Relaxed structures from a DFT study of O at the Σ7 (111) twist grain boundary in fcc Cu

They can include metastable forms and reference structures, such as a clean host or a free molecule. Learned potentials proposed many of the starting structures, and made any amorphous part.

A periodic cell (Cu273O), relaxed in r2SCAN with the first 42 atoms held:
274
Lattice="10.0342 5.7932 0 -10.0342 5.7932 0 0.9193 1.8469 27.0566" pbc="T T T"
Cu -2.649 2.04 0.041
Cu -4.966 2.892 0.038
Cu 1.723 2.892 0.038
Cu -0.711 3.716 0.015
Cu 5.978 3.716 0.015
Cu -7.898 6.226 0.034
Cu -1.209 6.226 0.034
Cu 5.481 6.226 0.034
Cu -5.994 7.833 0.041
Cu 0.696 7.833 0.041
Cu -1.621 8.685 0.038
Cu 2.634 9.509 0.015
Cu -0.296 1.278 0.087
Cu -3.052 4.601 0.088
Cu 3.637 4.601 0.088
Cu -5.489 5.315 0.107
Cu 1.201 5.315 0.107
Cu 7.89 5.315 0.107
Cu -3.64 7.071 0.087
Cu 3.049 7.071 0.087
Cu 0.293 10.394 0.088
Cu 1.228 2.668 24.914
Cu -2.705 5.989 24.91
Cu 3.984 5.988 24.91
Cu -4.551 7.746 24.891
Cu 2.138 7.746 24.891
Cu 8.828 7.746 24.891
Cu -2.117 8.461 24.914
Cu 4.572 8.461 24.914
Cu 0.64 11.782 24.91
Cu 3.565 3.552 24.982
Cu -0.69 4.374 24.962
Cu -5.063 5.232 24.956
Cu 1.626 5.232 24.956
Cu -6.964 6.836 24.963
Cu -0.274 6.836 24.963
Cu 6.415 6.836 24.963
Cu 0.22 9.345 24.982
Cu 6.91 9.345 24.982
Cu -4.034 10.167 24.962
Cu 2.655 10.167 24.962
Cu -1.718 11.024 24.956
Cu 2.633 1.79 2.117
Cu 0.251 2.636 2.108
Cu -2.139 3.439 2.107
Cu 4.551 3.438 2.105
Cu -4.522 4.269 2.133
Cu 2.168 4.269 2.132
Cu -6.94 5.101 2.113
Cu -0.25 5.101 2.112
Cu 6.439 5.101 2.113
Cu -9.316 5.947 2.126
Cu -2.626 5.946 2.129
Cu 4.063 5.947 2.127
Cu -5.021 6.754 2.131
Cu 1.667 6.754 2.13
Cu 8.357 6.754 2.13
Cu -0.713 7.583 2.118
Cu 5.977 7.583 2.116
Cu -3.094 8.429 2.109
Cu 3.595 8.43 2.109
Cu 1.205 9.233 2.106
Cu -1.178 10.063 2.132
Cu 1.199 1.522 4.178
Cu -1.188 2.348 4.175
Cu -3.576 3.17 4.178
Cu 3.115 3.17 4.178
Cu -5.971 4.005 4.179
Cu 0.72 4.003 4.179
Cu -1.672 4.827 4.177
Cu 5.017 4.827 4.174
Cu -4.057 5.656 4.187
Cu 2.631 5.656 4.184
Cu 9.321 5.658 4.184
Cu -6.449 6.48 4.18
Cu 0.239 6.481 4.179
Cu 6.928 6.482 4.178
Cu -2.146 7.317 4.181
Cu 4.543 7.317 4.178
Cu -4.532 8.14 4.176
Cu 2.155 8.14 4.174
Cu -0.233 8.964 4.179
Cu -2.624 9.797 4.179
Cu 1.671 10.621 4.175
Cu -0.236 1.248 6.239
Cu -2.624 2.072 6.237
Cu 1.675 2.898 6.237
Cu -0.716 3.729 6.242
Cu -3.104 4.552 6.242
Cu 3.585 4.552 6.237
Cu -5.492 5.381 6.246
Cu 1.195 5.381 6.241
Cu 7.885 5.385 6.239
Cu -7.883 6.207 6.237
Cu -1.194 6.209 6.24
Cu 5.495 6.21 6.235
Cu -3.582 7.038 6.242
Cu 3.106 7.038 6.235
Cu -5.97 7.861 6.239
Cu 0.716 7.864 6.237
Cu -1.672 8.693 6.244
Cu 5.018 8.694 6.238
Cu -4.061 9.521 6.238
Cu 2.625 9.52 6.235
Cu 0.236 10.347 6.239
Cu 0.24 2.63 8.3
Cu 4.536 3.447 8.297
Cu -2.151 3.452 8.306
Cu -4.54 4.273 8.306
Cu 2.15 4.274 8.296
Cu -6.928 5.103 8.299
Cu -0.236 5.11 8.305
Cu 6.452 5.111 8.295
Cu -2.629 5.933 8.297
Cu 4.059 5.933 8.29
Cu -5.015 6.761 8.307
Cu 1.669 6.765 8.294
Cu 8.368 6.768 8.301
Cu -7.406 7.581 8.3
Cu -0.719 7.589 8.305
Cu 5.976 7.59 8.293
Cu -3.113 8.421 8.305
Cu 3.577 8.419 8.293
Cu 1.183 9.249 8.297
Cu -1.202 10.073 8.301
Cu 0.715 11.729 8.29
Cu 1.181 1.523 10.35
Cu 5.02 4.825 10.343
Cu 2.62 5.655 10.34
Cu 4.539 7.323 10.337
Cu 2.122 8.175 10.347
Cu -1.189 2.364 10.373
Cu 3.092 3.143 10.357
Cu -3.581 3.161 10.374
Cu 0.721 4.009 10.366
Cu -1.66 4.839 10.357
Cu -4.06 5.641 10.359
Cu -6.438 6.475 10.37
Cu 0.248 6.499 10.371
Cu 6.964 6.493 10.352
Cu -2.167 7.322 10.355
Cu -4.553 8.142 10.375
Cu -0.261 8.967 10.372
Cu -2.636 9.802 10.367
Cu 4.059 9.793 10.364
Cu 1.675 10.638 10.35
Cu -0.712 11.441 10.352
Cu 3.561 4.425 12.338
Cu 5.623 6.26 12.324
Cu 2.993 7.131 12.314
Cu -0.701 3.751 12.449
Cu -3.037 4.527 12.407
Cu 1.162 5.371 12.441
Cu -7.89 6.275 12.389
Cu -1.208 6.278 12.393
Cu -3.634 6.982 12.403
Cu 9.751 6.992 12.399
Cu 5.007 8.736 12.435
Cu -4.03 9.501 12.438
Cu 0.296 10.323 12.401
Cu 1.605 2.892 12.46
Cu 7.926 5.344 12.462
Cu -5.478 5.366 12.454
Cu -5.973 7.848 12.479
Cu 0.686 7.884 12.479
Cu 7.427 7.884 12.479
Cu -1.714 8.694 12.453
Cu 2.646 9.584 12.454
O 4.053 5.961 13.523
Cu 2.631 2.34 14.595
Cu -1.729 3.237 14.595
Cu 0.67 4.047 14.571
Cu -3.655 4.945 14.642
Cu -5.5 6.56 14.597
Cu 1.143 6.555 14.609
Cu 7.907 6.583 14.591
Cu -3.06 7.404 14.646
Cu -0.717 8.172 14.602
Cu 5.99 8.218 14.612
Cu -5.044 8.986 14.613
Cu 1.59 9.037 14.587
Cu -2.624 9.838 14.57
Cu 4.044 9.874 14.569
Cu -0.305 10.727 14.646
Cu 0.274 1.61 14.651
Cu 2.975 4.797 14.726
Cu -1.234 5.651 14.659
Cu 5.604 5.669 14.738
Cu 3.545 7.502 14.707
Cu 2.117 11.446 14.659
Cu -0.279 2.968 16.679
Cu 2.105 3.76 16.701
Cu -2.186 4.612 16.696
Cu 4.518 4.609 16.716
Cu 0.228 5.435 16.68
Cu 6.949 5.441 16.703
Cu -6.458 5.458 16.679
Cu -4.079 6.293 16.691
Cu 2.602 6.278 16.706
Cu 9.306 6.285 16.697
Cu -8.377 7.09 16.701
Cu -1.68 7.095 16.695
Cu 5.002 7.11 16.71
Cu -5.994 7.934 16.686
Cu 0.703 7.925 16.683
Cu 7.381 7.925 16.684
Cu -3.6 8.774 16.677
Cu 3.074 8.79 16.689
Cu -1.206 9.57 16.677
Cu 5.464 9.585 16.676
Cu 1.162 10.409 16.7
Cu -3.13 3.519 18.749
Cu -0.736 4.35 18.748
Cu -5.033 5.181 18.746
Cu -0.254 6.83 18.749
Cu -4.558 7.667 18.746
Cu -2.169 8.489 18.745
Cu 1.166 2.691 18.753
Cu 3.559 3.52 18.763
Cu 1.653 5.176 18.758
Cu -2.647 6.006 18.755
Cu 4.043 6.005 18.763
Cu -6.946 6.836 18.753
Cu 6.433 6.83 18.76
Cu 2.133 7.666 18.754
Cu 8.814 7.66 18.751
Cu 4.519 8.495 18.755
Cu 0.222 9.311 18.754
Cu -4.076 10.143 18.761
Cu 2.612 10.151 18.75
Cu -1.682 10.968 18.755
Cu 0.698 11.797 18.761
Cu -1.694 3.252 20.814
Cu 0.698 4.083 20.817
Cu -3.602 4.908 20.817
Cu 3.087 4.908 20.823
Cu -1.215 5.732 20.815
Cu 5.475 5.731 20.821
Cu -5.517 6.567 20.81
Cu 1.171 6.568 20.813
Cu 7.861 6.565 20.817
Cu -3.126 7.393 20.807
Cu 3.563 7.394 20.812
Cu 10.249 7.39 20.811
Cu -7.433 8.22 20.822
Cu -0.741 8.22 20.814
Cu 5.949 8.22 20.819
Cu -5.039 9.044 20.818
Cu 1.653 9.047 20.818
Cu -2.642 9.877 20.817
Cu 4.046 9.881 20.815
Cu -0.256 10.699 20.821
Cu 2.131 11.527 20.817
Cu -0.247 2.992 22.866
Cu 2.137 3.823 22.892
Cu -2.163 4.626 22.886
Cu 4.526 4.625 22.889
Cu 0.218 5.471 22.879
Cu 6.907 5.471 22.881
Cu -4.09 6.301 22.864
Cu 2.598 6.301 22.867
Cu -8.386 7.109 22.871
Cu -1.695 7.109 22.869
Cu 4.995 7.109 22.872
Cu -6.008 7.953 22.883
Cu 0.681 7.954 22.883
Cu 7.371 7.953 22.883
Cu -3.59 8.786 22.865
Cu 3.1 8.786 22.866
Cu -1.207 9.615 22.892
Cu 5.482 9.616 22.891
Cu 1.182 10.42 22.889
Cu 3.563 11.266 22.88
Cu -0.746 12.093 22.867

A periodic cell (Cu273O), relaxed in r2SCAN with the first 42 atoms held:
274
Lattice="10.0342 5.7932 0 -10.0342 5.7932 0 0.9193 1.8469 27.0566" pbc="T T T"
Cu -2.649 2.04 0.041
Cu -4.966 2.892 0.038
Cu 1.723 2.892 0.038
Cu -0.711 3.716 0.015
Cu 5.978 3.716 0.015
Cu -7.898 6.226 0.034
Cu -1.209 6.226 0.034
Cu 5.481 6.226 0.034
Cu -5.994 7.833 0.041
Cu 0.696 7.833 0.041
Cu -1.621 8.685 0.038
Cu 2.634 9.509 0.015
Cu -0.296 1.278 0.087
Cu -3.052 4.601 0.088
Cu 3.637 4.601 0.088
Cu -5.489 5.315 0.107
Cu 1.201 5.315 0.107
Cu 7.89 5.315 0.107
Cu -3.64 7.071 0.087
Cu 3.049 7.071 0.087
Cu 0.293 10.394 0.088
Cu 1.228 2.668 24.914
Cu -2.705 5.989 24.91
Cu 3.984 5.988 24.91
Cu -4.551 7.746 24.891
Cu 2.138 7.746 24.891
Cu 8.828 7.746 24.891
Cu -2.117 8.461 24.914
Cu 4.572 8.461 24.914
Cu 0.64 11.782 24.91
Cu 3.565 3.552 24.982
Cu -0.69 4.374 24.962
Cu -5.063 5.232 24.956
Cu 1.626 5.232 24.956
Cu -6.964 6.836 24.963
Cu -0.274 6.836 24.963
Cu 6.415 6.836 24.963
Cu 0.22 9.345 24.982
Cu 6.91 9.345 24.982
Cu -4.034 10.167 24.962
Cu 2.655 10.167 24.962
Cu -1.718 11.024 24.956
Cu 2.651 1.756 2.117
Cu 0.27 2.601 2.109
Cu -2.12 3.404 2.105
Cu 4.57 3.404 2.104
Cu -4.502 4.234 2.129
Cu 2.186 4.236 2.132
Cu -6.921 5.066 2.11
Cu -0.232 5.065 2.113
Cu 6.458 5.066 2.115
Cu -9.297 5.912 2.128
Cu -2.606 5.912 2.128
Cu 4.082 5.911 2.13
Cu -5.002 6.719 2.13
Cu 1.687 6.718 2.13
Cu 8.376 6.719 2.132
Cu -0.692 7.548 2.114
Cu 5.997 7.548 2.119
Cu -3.074 8.394 2.109
Cu 3.616 8.393 2.108
Cu 1.226 9.197 2.102
Cu -1.157 10.029 2.13
Cu 1.235 1.456 4.178
Cu -1.151 2.279 4.176
Cu -3.538 3.102 4.18
Cu 3.151 3.103 4.178
Cu -5.93 3.935 4.175
Cu 0.756 3.935 4.178
Cu -1.636 4.758 4.175
Cu 5.054 4.758 4.176
Cu -4.018 5.588 4.183
Cu 2.668 5.588 4.189
Cu -6.412 6.413 4.176
Cu 0.276 6.411 4.177
Cu 6.966 6.413 4.183
Cu -2.106 7.249 4.178
Cu 4.581 7.247 4.181
Cu -4.494 8.073 4.174
Cu 2.196 8.07 4.171
Cu -0.191 8.895 4.173
Cu -2.585 9.731 4.178
Cu 1.711 10.552 4.169
Cu -0.676 11.382 4.187
Cu -0.183 1.146 6.241
Cu 1.727 2.8 6.239
Cu -0.665 3.626 6.241
Cu -3.051 4.451 6.244
Cu 3.638 4.452 6.242
Cu -5.435 5.281 6.235
Cu 1.248 5.278 6.243
Cu 7.941 5.282 6.247
Cu -7.828 6.109 6.228
Cu -1.139 6.104 6.237
Cu 5.55 6.107 6.241
Cu -3.521 6.94 6.234
Cu 3.164 6.937 6.244
Cu -5.914 7.764 6.233
Cu 0.776 7.755 6.229
Cu 7.464 7.763 6.244
Cu -1.61 8.595 6.236
Cu 5.074 8.592 6.241
Cu -4.003 9.422 6.236
Cu 2.685 9.417 6.227
Cu 0.297 10.244 6.231
Cu 0.303 2.497 8.304
Cu -2.084 3.316 8.31
Cu 4.613 3.319 8.296
Cu -4.472 4.144 8.306
Cu 2.218 4.141 8.306
Cu -6.856 4.972 8.277
Cu -0.167 4.97 8.309
Cu 6.525 4.976 8.305
Cu -2.555 5.8 8.296
Cu 4.133 5.798 8.303
Cu -4.934 6.633 8.285
Cu 1.75 6.62 8.3
Cu 8.44 6.631 8.311
Cu -0.641 7.449 8.289
Cu -7.335 7.458 8.289
Cu 6.044 7.456 8.302
Cu -3.023 8.293 8.294
Cu 3.652 8.287 8.305
Cu 1.263 9.092 8.28
Cu -1.114 9.94 8.3
Cu 0.788 11.594 8.284
Cu 1.269 1.368 10.34
Cu -6.339 6.319 10.317
Cu -2.054 7.15 10.345
Cu -4.413 7.988 10.342
Cu 1.743 10.407 10.296
Cu -1.111 2.193 10.387
Cu -3.509 3.01 10.377
Cu 3.194 3.008 10.363
Cu 0.805 3.845 10.39
Cu -1.581 4.663 10.364
Cu 5.115 4.664 10.361
Cu -3.965 5.487 10.353
Cu 2.724 5.473 10.367
Cu 0.349 6.32 10.359
Cu 7.037 6.335 10.364
Cu 4.619 7.154 10.354
Cu 2.236 7.956 10.372
Cu -0.162 8.782 10.358
Cu 4.133 9.642 10.37
Cu -2.526 9.654 10.365
Cu -0.617 11.279 10.363
Cu -7.827 5.867 12.219
Cu -5.724 7.715 12.334
Cu 1.709 2.747 12.445
Cu -2.945 4.337 12.439
Cu 3.744 4.354 12.439
Cu -5.324 5.163 12.435
Cu -1.046 6.044 12.367
Cu 5.633 6.063 12.365
Cu -3.45 6.77 12.415
Cu 3.194 6.78 12.421
Cu 9.85 6.79 12.423
Cu -1.634 8.507 12.423
Cu 5.052 8.503 12.434
Cu 0.34 10.093 12.432
Cu -0.589 3.53 12.471
Cu 1.325 5.209 12.481
Cu 0.798 7.701 12.453
Cu 7.483 7.727 12.465
Cu 2.75 9.279 12.456
Cu -3.918 9.354 12.453
Cu -2.036 11.008 12.463
O -7.184 7.135 13.534
Cu -1.821 3.384 14.588
Cu 0.567 4.23 14.608
Cu -3.714 5.07 14.592
Cu 2.979 5.131 14.598
Cu 7.782 6.646 14.601
Cu -5.506 6.687 14.638
Cu 1.091 6.665 14.612
Cu -3.165 7.587 14.62
Cu 3.52 7.587 14.624
Cu -0.764 8.319 14.622
Cu 5.934 8.314 14.626
Cu 1.535 9.147 14.578
Cu -5.129 9.206 14.596
Cu -2.728 9.981 14.588
Cu 3.971 9.976 14.584
Cu -0.392 10.861 14.589
Cu 0.098 1.8 14.659
Cu -1.343 5.847 14.687
Cu 5.366 5.847 14.684
Cu 1.954 11.563 14.699
Cu 2.502 2.741 14.819
Cu -0.331 3.106 16.699
Cu -2.25 4.727 16.694
Cu 4.427 4.734 16.692
Cu -6.531 5.571 16.681
Cu 0.143 5.587 16.703
Cu 6.843 5.561 16.686
Cu -4.135 6.403 16.678
Cu 2.543 6.432 16.687
Cu 9.233 6.394 16.682
Cu -8.462 7.228 16.726
Cu -1.761 7.235 16.702
Cu 4.93 7.232 16.697
Cu 0.631 8.049 16.69
Cu 7.329 8.039 16.684
Cu -6.047 8.055 16.724
Cu -3.682 8.89 16.681
Cu 3.012 8.903 16.675
Cu -1.293 9.701 16.669
Cu 5.408 9.704 16.666
Cu 1.085 10.518 16.692
Cu 2.041 3.977 16.752
Cu -3.179 3.611 18.748
Cu 5.897 4.444 18.747
Cu -5.084 5.272 18.743
Cu -2.699 6.098 18.749
Cu 3.987 6.1 18.75
Cu 8.77 7.754 18.747
Cu 4.466 8.589 18.743
Cu 0.161 9.411 18.75
Cu 2.555 10.243 18.75
Cu -1.743 11.065 18.745
Cu 1.121 2.796 18.772
Cu 3.511 3.619 18.777
Cu -0.787 4.448 18.759
Cu 1.6 5.297 18.775
Cu -6.999 6.925 18.764
Cu -0.314 6.935 18.764
Cu 6.378 6.926 18.753
Cu -4.604 7.753 18.757
Cu 2.078 7.77 18.751
Cu -2.227 8.588 18.751
Cu 0.641 11.89 18.762
Cu -1.73 3.314 20.814
Cu 0.664 4.154 20.824
Cu -3.637 4.971 20.815
Cu 3.052 4.976 20.828
Cu -1.252 5.797 20.817
Cu 5.437 5.796 20.814
Cu -5.552 6.629 20.816
Cu 1.134 6.641 20.823
Cu 7.823 6.63 20.813
Cu -3.159 7.454 20.811
Cu 3.527 7.457 20.804
Cu 10.214 7.456 20.813
Cu -7.466 8.284 20.829
Cu -0.779 8.289 20.821
Cu 5.911 8.285 20.815
Cu -5.071 9.107 20.82
Cu 1.613 9.113 20.817
Cu -2.682 9.944 20.812
Cu 4.009 9.944 20.809
Cu -0.297 10.765 20.821
Cu 2.092 11.589 20.818
Cu -0.265 3.026 22.866
Cu 2.118 3.856 22.896
Cu -2.182 4.658 22.886
Cu 4.509 4.658 22.888
Cu 0.199 5.507 22.882
Cu 6.888 5.504 22.878
Cu -4.108 6.333 22.866
Cu 2.581 6.336 22.869
Cu -8.405 7.141 22.871
Cu -1.713 7.142 22.87
Cu 4.976 7.143 22.867
Cu -6.025 7.986 22.888
Cu 0.661 7.99 22.888
Cu 7.351 7.987 22.884
Cu -3.608 8.818 22.865
Cu 3.081 8.819 22.862
Cu -1.229 9.65 22.893
Cu 5.462 9.649 22.889
Cu 1.163 10.453 22.887
Cu 3.544 11.297 22.879
Cu -0.765 12.126 22.867

A periodic cell (Cu273O), relaxed in r2SCAN with the first 42 atoms held:
274
Lattice="10.0342 5.7932 0 -10.0342 5.7932 0 0.9193 1.8469 27.0566" pbc="T T T"
Cu -2.649 2.04 0.041
Cu -4.966 2.892 0.038
Cu 1.723 2.892 0.038
Cu -0.711 3.716 0.015
Cu 5.978 3.716 0.015
Cu -7.898 6.226 0.034
Cu -1.209 6.226 0.034
Cu 5.481 6.226 0.034
Cu -5.994 7.833 0.041
Cu 0.696 7.833 0.041
Cu -1.621 8.685 0.038
Cu 2.634 9.509 0.015
Cu -0.296 1.278 0.087
Cu -3.052 4.601 0.088
Cu 3.637 4.601 0.088
Cu -5.489 5.315 0.107
Cu 1.201 5.315 0.107
Cu 7.89 5.315 0.107
Cu -3.64 7.071 0.087
Cu 3.049 7.071 0.087
Cu 0.293 10.394 0.088
Cu 1.228 2.668 24.914
Cu -2.705 5.989 24.91
Cu 3.984 5.988 24.91
Cu -4.551 7.746 24.891
Cu 2.138 7.746 24.891
Cu 8.828 7.746 24.891
Cu -2.117 8.461 24.914
Cu 4.572 8.461 24.914
Cu 0.64 11.782 24.91
Cu 3.565 3.552 24.982
Cu -0.69 4.374 24.962
Cu -5.063 5.232 24.956
Cu 1.626 5.232 24.956
Cu -6.964 6.836 24.963
Cu -0.274 6.836 24.963
Cu 6.415 6.836 24.963
Cu 0.22 9.345 24.982
Cu 6.91 9.345 24.982
Cu -4.034 10.167 24.962
Cu 2.655 10.167 24.962
Cu -1.718 11.024 24.956
Cu 2.615 1.759 2.116
Cu 0.232 2.605 2.112
Cu -2.157 3.407 2.107
Cu 4.533 3.408 2.103
Cu -4.539 4.237 2.131
Cu 2.149 4.238 2.131
Cu -6.957 5.069 2.108
Cu -0.269 5.069 2.112
Cu 6.422 5.071 2.111
Cu -9.333 5.916 2.13
Cu -2.643 5.916 2.129
Cu 4.045 5.916 2.128
Cu -5.039 6.723 2.128
Cu 1.649 6.723 2.13
Cu 8.34 6.723 2.13
Cu -0.73 7.553 2.117
Cu 5.96 7.553 2.118
Cu -3.111 8.398 2.108
Cu 3.577 8.397 2.109
Cu 1.188 9.201 2.105
Cu -1.194 10.032 2.132
Cu 1.163 1.464 4.18
Cu -1.224 2.286 4.179
Cu -3.611 3.11 4.183
Cu 3.078 3.109 4.177
Cu -6.005 3.94 4.174
Cu 0.685 3.944 4.18
Cu -1.707 4.766 4.177
Cu 4.982 4.766 4.171
Cu -4.091 5.594 4.182
Cu 2.596 5.596 4.183
Cu 9.287 5.597 4.187
Cu -6.485 6.418 4.174
Cu 0.204 6.42 4.18
Cu 6.894 6.421 4.18
Cu -2.18 7.257 4.178
Cu 4.507 7.255 4.178
Cu -4.567 8.079 4.17
Cu 2.119 8.078 4.174
Cu -0.264 8.903 4.18
Cu -2.658 9.738 4.175
Cu 1.64 10.559 4.173
Cu -0.288 1.157 6.244
Cu 1.621 2.811 6.242
Cu -0.769 3.637 6.242
Cu -3.157 4.462 6.245
Cu 3.53 4.463 6.234
Cu -5.547 5.281 6.231
Cu 1.143 5.293 6.244
Cu 7.836 5.294 6.242
Cu -7.936 6.119 6.235
Cu -1.248 6.119 6.239
Cu 5.442 6.118 6.234
Cu -3.633 6.946 6.23
Cu 3.052 6.948 6.238
Cu -6.023 7.769 6.227
Cu 0.665 7.772 6.243
Cu 7.356 7.772 6.245
Cu -1.72 8.605 6.236
Cu 4.965 8.598 6.239
Cu -4.112 9.432 6.226
Cu 2.575 9.426 6.236
Cu 0.191 10.258 6.239
Cu 0.167 2.512 8.307
Cu -2.222 3.328 8.309
Cu 4.466 3.326 8.277
Cu -4.61 4.145 8.3
Cu 2.081 4.161 8.305
Cu -7.001 4.981 8.289
Cu -0.308 4.991 8.301
Cu 6.383 4.991 8.29
Cu -2.701 5.816 8.302
Cu 3.987 5.818 8.288
Cu -5.09 6.62 8.276
Cu 1.603 6.645 8.309
Cu 8.297 6.646 8.312
Cu -7.475 7.467 8.293
Cu -0.791 7.471 8.304
Cu 5.901 7.464 8.303
Cu -3.177 8.298 8.278
Cu 3.507 8.298 8.303
Cu 1.12 9.122 8.301
Cu -1.257 9.956 8.296
Cu 0.648 11.611 8.303
Cu 3.016 3.011 10.349
Cu 4.921 4.682 10.321
Cu -6.542 6.323 10.348
Cu -4.646 7.934 10.295
Cu -2.699 9.65 10.329
Cu 1.586 10.47 10.348
Cu 1.098 1.39 10.357
Cu -1.279 2.207 10.387
Cu 0.642 3.872 10.369
Cu -1.755 4.68 10.354
Cu -4.143 5.476 10.36
Cu 2.547 5.515 10.367
Cu 0.158 6.35 10.366
Cu 6.852 6.34 10.372
Cu -2.26 7.175 10.359
Cu 4.431 7.185 10.355
Cu 2.055 8.005 10.383
Cu -0.334 8.813 10.37
Cu 6.36 8.8 10.375
Cu 3.977 9.656 10.362
Cu -0.79 11.301 10.372
Cu -4.184 9.161 12.229
Cu 5.305 6.139 12.344
Cu -0.752 3.592 12.429
Cu -3.161 4.321 12.425
Cu 3.45 4.314 12.387
Cu -5.589 5.239 12.439
Cu 7.875 5.218 12.421
Cu -8.021 6.059 12.36
Cu -1.312 6.062 12.364
Cu -3.706 6.773 12.445
Cu -6.12 7.679 12.442
Cu -1.784 8.494 12.45
Cu 2.583 9.383 12.432
Cu 0.184 10.117 12.429
Cu 1.525 2.727 12.46
Cu 1.101 5.257 12.451
Cu 2.955 6.837 12.456
Cu 9.668 6.834 12.454
Cu 0.619 7.723 12.464
Cu 7.318 7.726 12.469
Cu 4.88 8.552 12.467
O 6.178 4.766 13.512
Cu 0.364 1.772 14.613
Cu 2.722 2.572 14.582
Cu -1.674 3.393 14.61
Cu 0.755 4.173 14.585
Cu -3.54 5.114 14.626
Cu 3.121 5.107 14.623
Cu -5.403 6.688 14.571
Cu 1.271 6.681 14.589
Cu 8.019 6.734 14.618
Cu -2.984 7.545 14.613
Cu 3.649 7.6 14.62
Cu -0.609 8.332 14.599
Cu 6.06 8.408 14.596
Cu -5.016 9.151 14.595
Cu 1.672 9.182 14.619
Cu 4.101 9.992 14.593
Cu -0.146 10.92 14.634
Cu -1.104 5.832 14.688
Cu -7.78 5.854 14.686
Cu -2.415 9.974 14.722
Cu 5.512 6.027 14.827
Cu -0.202 3.1 16.673
Cu 2.196 3.918 16.664
Cu -2.111 4.747 16.697
Cu 4.576 4.74 16.707
Cu -6.378 5.584 16.693
Cu 0.31 5.568 16.688
Cu 7.003 5.584 16.735
Cu -4.003 6.428 16.683
Cu 2.691 6.416 16.685
Cu 9.378 6.415 16.699
Cu -8.308 7.241 16.689
Cu -1.613 7.239 16.691
Cu 0.782 8.043 16.687
Cu -5.92 8.058 16.661
Cu 7.442 8.054 16.683
Cu -3.534 8.893 16.687
Cu 3.145 8.914 16.69
Cu -1.105 9.707 16.711
Cu 5.541 9.739 16.677
Cu 1.254 10.545 16.706
Cu 5.052 7.288 16.751
Cu 1.224 2.799 18.742
Cu 3.612 3.618 18.749
Cu 1.715 5.278 18.744
Cu -2.592 6.11 18.749
Cu -6.893 6.938 18.745
Cu -0.201 6.933 18.749
Cu -4.508 7.766 18.746
Cu 8.871 7.764 18.746
Cu -3.075 3.621 18.75
Cu 6.008 4.449 18.763
Cu -0.682 4.452 18.75
Cu -4.975 5.289 18.754
Cu 4.098 6.106 18.766
Cu 6.486 6.938 18.777
Cu 2.194 7.762 18.751
Cu -2.114 8.59 18.756
Cu 4.571 8.61 18.769
Cu 0.284 9.411 18.761
Cu 2.668 10.252 18.762
Cu -1.625 11.07 18.77
Cu 0.754 11.901 18.757
Cu -1.657 3.321 20.815
Cu 0.737 4.153 20.811
Cu -3.563 4.977 20.816
Cu 3.124 4.975 20.818
Cu -1.178 5.802 20.812
Cu 5.512 5.8 20.824
Cu -5.484 6.638 20.814
Cu 1.208 6.635 20.808
Cu 7.9 6.636 20.82
Cu -3.092 7.461 20.807
Cu 3.602 7.461 20.816
Cu 10.288 7.462 20.807
Cu -7.397 8.288 20.816
Cu -0.702 8.287 20.82
Cu 5.986 8.293 20.828
Cu -5.004 9.112 20.816
Cu 1.693 9.111 20.82
Cu -2.606 9.946 20.822
Cu 4.084 9.953 20.823
Cu -0.214 10.768 20.826
Cu 2.167 11.597 20.816
Cu -0.227 3.028 22.864
Cu 2.155 3.857 22.891
Cu -2.143 4.662 22.886
Cu 4.545 4.66 22.888
Cu 0.236 5.506 22.877
Cu 6.927 5.506 22.883
Cu -4.072 6.336 22.863
Cu 2.617 6.335 22.864
Cu -8.367 7.144 22.87
Cu -1.677 7.144 22.867
Cu 5.014 7.143 22.873
Cu -5.991 7.989 22.883
Cu 0.7 7.988 22.884
Cu 7.39 7.989 22.886
Cu -3.572 8.82 22.866
Cu 3.119 8.821 22.87
Cu -1.188 9.65 22.894
Cu 5.502 9.653 22.896
Cu 1.203 10.454 22.889
Cu 3.581 11.301 22.882
Cu -0.726 12.129 22.867
